Relaxed surfaces of La4Ga2O (I4/mmm)

Miller indices refer to the conventional cell with roughly a = 4.9 Å, c = 16.1 Å. A slab's termination, or an adsorbate's site, needn't be the most stable one. Unless it was free, the lattice is the bulk crystal's, which may come from another functional.

A (001) slab (4 Ga, 8 La and 2 O atoms), relaxed in r2SCAN:
14
Lattice="4.8633 0 0 0 4.8633 0 0 0 29.8091" pbc="T T F"
La 0 0 7.873
Ga 2.432 2.432 8.446
O 0 0 10.251
La 2.432 0 10.693
La 0 2.432 10.693
Ga 2.432 2.432 12.915
La 0 0 13.907
La 2.432 2.432 15.902
Ga 0 0 16.894
La 2.432 0 19.116
La 0 2.432 19.116
O 2.432 2.432 19.558
Ga 0 0 21.363
La 2.432 2.432 21.936

A (103) slab (16 Ga, 32 La and 8 O atoms), relaxed in r2SCAN:
56
Lattice="9.7265 0 0 -2.4316 11.0002 0 0 0 30.2002" pbc="T T F"
La 0.014 1.913 7.969
La 4.865 4.811 8.817
La 0.017 5.351 8.753
Ga 2.248 3.308 9.431
Ga 7.496 3.321 9.426
La 2.589 0.173 9.61
La 7.129 0.224 9.574
O -0.009 0.333 9.619
O 4.869 0.279 10.004
Ga 4.858 7.536 10.153
Ga 0.007 7.836 10.174
La 7.241 9.293 11.065
La 2.487 9.199 11.281
La 0.007 2.044 11.739
La 2.471 5.377 11.701
La 7.26 5.431 11.674
La 4.856 2.039 11.798
Ga 2.401 0.111 12.848
Ga 7.323 0.1 12.833
La -0.023 7.859 13.235
O 7.294 7.864 13.2
O 2.429 7.821 13.313
La 4.887 7.841 13.252
Ga -0.008 4.504 13.701
Ga 4.872 4.5 13.724
La 7.293 10.053 15.025
La 7.299 2.297 15.119
La 2.422 6.149 15.107
La 7.304 6.176 15.093
La 2.428 10.029 15.081
La 2.434 2.272 15.176
Ga 0.008 7.821 16.499
Ga 4.855 7.826 16.476
La 4.84 4.484 16.948
O 7.297 4.504 16.887
La 0.023 4.467 16.965
O 2.432 4.461 17
Ga 0.03 1.214 17.353
Ga 4.835 1.225 17.367
La 4.87 10.286 18.403
La 2.467 6.894 18.526
La 7.255 6.948 18.499
La -0.007 10.281 18.461
La 7.24 3.126 18.919
La 2.486 3.032 19.135
Ga -0.007 4.489 20.026
Ga 4.868 4.789 20.047
O 7.289 1.046 20.197
O 2.441 0.992 20.581
La 5.029 1.101 20.626
La -0.157 1.152 20.59
Ga 2.231 9.004 20.775
Ga 7.479 9.017 20.769
La -0.017 6.974 21.447
La 4.861 7.514 21.383
La -0.014 10.412 22.231

A (112) slab (16 Ga, 32 La and 8 O atoms), relaxed in r2SCAN:
56
Lattice="8.9227 0 0 0 13.7554 0 0 0 28.3327" pbc="T T F"
O 0.508 0 8.335
Ga 1.926 3.626 9.05
Ga 1.926 10.129 9.05
La 2.593 0 9.114
La 8.253 1.777 9.178
La 8.253 11.979 9.178
La 8.134 5.171 9.305
La 2.671 6.878 9.328
La 8.134 8.584 9.305
La 4.768 3.418 10.107
La 4.768 10.338 10.107
Ga 5.624 0 10.216
Ga 5.555 6.878 10.303
O 7.669 3.497 10.931
O 7.669 10.259 10.931
Ga 0.74 0 11.804
Ga 0.665 6.878 11.76
La 1.318 3.426 12.093
La 1.318 10.329 12.093
La 6.999 1.717 12.512
La 6.999 12.039 12.512
La 6.964 5.171 12.617
La 6.964 8.585 12.617
La 3.588 0 13.027
La 3.493 6.878 13.093
Ga 4.248 3.436 13.3
Ga 4.248 10.319 13.3
O 6.287 0 14.106
O 6.257 6.878 14.227
Ga 8.297 3.442 15.033
Ga 8.297 10.314 15.033
La 0.129 0 15.24
La 0.033 6.878 15.306
La 5.58 1.707 15.716
La 5.58 12.048 15.716
La 5.545 5.161 15.821
La 5.545 8.594 15.821
La 2.304 3.452 16.24
La 2.304 10.304 16.24
Ga 2.882 6.878 16.529
Ga 2.956 0 16.573
O 4.876 3.381 17.402
O 4.876 10.374 17.402
Ga 6.989 0 18.03
Ga 6.921 6.878 18.117
La 7.776 3.46 18.225
La 7.776 10.295 18.225
La 0.95 0 19.005
La 4.411 1.706 19.028
La 4.411 12.049 19.028
La 4.291 5.101 19.155
La 1.028 6.878 19.218
La 4.291 8.654 19.155
Ga 1.695 3.252 19.283
Ga 1.695 10.504 19.283
O 3.113 6.878 19.997

A (112) slab with N added as an adsorbate (12 Ga, 24 La, 1 N and 6 O atoms), relaxed in RPBE with the first 27 atoms held:
43
Lattice="9.0638 0 0 0 13.8802 0 0 0 25.257" pbc="T T F"
O 0.545 13.87 7.1
Ga 1.987 3.701 7.778
Ga 1.972 10.193 7.815
La 8.402 1.795 7.918
La 8.25 5.208 8.025
La 8.391 12.094 7.982
La 2.612 13.874 7.957
La 8.236 8.7 8.096
La 2.703 6.959 8.163
La 4.915 3.453 8.812
La 4.898 10.43 8.837
Ga 5.748 13.874 8.932
Ga 5.688 6.949 9.022
O 7.75 3.529 9.643
O 7.763 10.358 9.751
Ga 0.713 0.003 10.636
Ga 0.658 6.939 10.591
La 1.393 3.458 10.801
La 1.352 10.425 10.837
La 7.078 1.744 11.281
La 7.071 5.205 11.379
La 7.071 12.145 11.379
La 7.064 8.667 11.476
La 3.726 13.866 11.92
La 3.685 6.952 11.956
Ga 4.365 10.407 12.121
Ga 4.421 3.471 12.166
O 6.427 13.878 12.99
O 6.456 6.938 13.114
Ga 8.438 3.45 13.689
Ga 8.417 10.426 13.793
La 0.128 0.012 13.905
La 0.125 6.915 13.929
La 5.762 12.177 14.737
La 5.77 1.697 14.823
La 5.765 8.652 14.808
La 2.474 3.451 14.941
La 5.769 5.218 14.884
Ga 3.022 6.979 14.932
La 2.467 10.416 14.859
Ga 3.024 13.837 14.881
N 4.567 3.445 15.569
O 4.565 10.428 15.658

A (112) slab (12 Ga, 24 La and 6 O atoms), relaxed in RPBE with the first 27 atoms held:
42
Lattice="9.0638 0 0 0 13.8802 0 0 0 25.257" pbc="T T F"
O 0.545 13.87 7.1
Ga 1.987 3.701 7.778
Ga 1.972 10.193 7.815
La 8.402 1.795 7.918
La 8.25 5.208 8.025
La 8.391 12.094 7.982
La 2.612 13.874 7.957
La 8.236 8.7 8.096
La 2.703 6.959 8.163
La 4.915 3.453 8.812
La 4.898 10.43 8.837
Ga 5.748 13.874 8.932
Ga 5.688 6.949 9.022
O 7.75 3.529 9.643
O 7.763 10.358 9.751
Ga 0.713 0.003 10.636
Ga 0.658 6.939 10.591
La 1.393 3.458 10.801
La 1.352 10.425 10.837
La 7.078 1.744 11.281
La 7.071 5.205 11.379
La 7.071 12.145 11.379
La 7.064 8.667 11.476
La 3.726 13.866 11.92
La 3.685 6.952 11.956
Ga 4.365 10.407 12.121
Ga 4.421 3.471 12.166
O 6.382 0.057 13.008
O 6.385 6.88 13.111
Ga 8.44 3.459 13.751
Ga 8.39 10.414 13.824
La 0.159 0.008 13.93
La 0.142 6.977 13.956
La 2.366 3.465 14.581
La 5.875 1.714 14.663
La 5.884 5.207 14.732
La 5.705 8.622 14.83
La 2.461 10.477 14.803
La 5.767 12.198 14.778
Ga 3.093 0.189 14.933
Ga 3.075 6.709 14.971
O 4.53 10.438 15.654

A (001) slab (2 Ga, 4 La and 1 O atoms), relaxed in RPBE:
7
Lattice="4.9074 0 0 0 4.9074 0 0 0 21.6799" pbc="T T F"
La 0 0 8.188
Ga 2.454 2.454 8.586
O 0 0 10.84
La 2.454 0 10.84
La 0 2.454 10.84
Ga 2.454 2.454 13.094
La 0 0 13.492

A (001) slab with N added as an adsorbate (4 Ga, 8 La, 1 N and 2 O atoms), relaxed in RPBE with the first 10 atoms held:
15
Lattice="4.9074 4.9074 0 -4.9074 4.9074 0 0 0 21.6799" pbc="T T F"
La 0 0 6.938
La 0 4.907 6.938
Ga -2.454 2.454 7.336
Ga 2.454 2.454 7.336
O 0 0 9.59
La 0 2.454 9.59
La -2.454 4.907 9.59
O 0 4.907 9.59
La 2.454 4.907 9.59
La 0 7.361 9.59
Ga 2.454 2.588 11.794
Ga 2.454 7.13 11.878
N -2.454 5.424 12.132
La -4.616 4.948 12.47
La -0.292 4.948 12.47

A (001) slab with N added as an adsorbate (4 Ga, 8 La, 1 N and 2 O atoms), relaxed in RPBE with the first 10 atoms held:
15
Lattice="4.9074 4.9074 0 -4.9074 4.9074 0 0 0 21.6799" pbc="T T F"
La 0 0 6.938
La 0 4.907 6.938
Ga -2.454 2.454 7.336
Ga 2.454 2.454 7.336
O 0 0 9.59
La 0 2.454 9.59
La -2.454 4.907 9.59
O 0 4.907 9.59
La 2.454 4.907 9.59
La 0 7.361 9.59
Ga -2.367 2.454 11.841
Ga 2.367 2.454 11.841
N 0 7.361 12.096
La 0 5.161 12.48
La 0 9.561 12.48

A (001) slab (4 Ga, 8 La and 2 O atoms), relaxed in RPBE with the first 10 atoms held:
14
Lattice="4.9074 4.9074 0 -4.9074 4.9074 0 0 0 21.6799" pbc="T T F"
La 0 0 6.938
La 0 4.907 6.938
Ga -2.454 2.454 7.336
Ga 2.454 2.454 7.336
O 0 0 9.59
La 0 2.454 9.59
La -2.454 4.907 9.59
O 0 4.907 9.59
La 2.454 4.907 9.59
La 0 7.361 9.59
Ga 2.454 2.456 11.832
Ga 2.454 7.357 11.832
La 0.001 4.905 12.235
La -0.001 9.813 12.235
